Relaxed crystal structures

NaSn4Se8 (R-3m), relaxed in r2SCAN+rVV10:
{"group": "R-3m", "cell": {"a": 7.724, "c": 20.858}, "sites": [["Na", "3a", 0, 0, 0], ["Sn", "3b", 0, 0, 0.5], ["Sn", "9d", 0.5, 0, 0.5], ["Se", "6c", 0, 0, 0.2423], ["Se", "18h", 0.1664, 0.8336, 0.0907]]}

TlSn2Se3 (P-3m1), relaxed in r2SCAN+rVV10:
{"group": "P-3m1", "cell": {"a": 4.159, "c": 10.874}, "sites": [["Tl", "1a", 0, 0, 0], ["Sn", "2d", "1/3", "2/3", 0.3387], ["Se", "1b", 0, 0, 0.5], ["Se", "2d", "1/3", "2/3", 0.8059]]}

NaSn4Se8 (P-3m1), relaxed in r2SCAN+rVV10:
{"group": "P-3m1", "cell": {"a": 7.71, "c": 7.026}, "sites": [["Na", "1b", 0, 0, 0.5], ["Sn", "1a", 0, 0, 0], ["Sn", "3e", 0.5, 0, 0], ["Se", "2d", "1/3", "2/3", 0.7773], ["Se", "6i", 0.1678, 0.8322, 0.227]]}
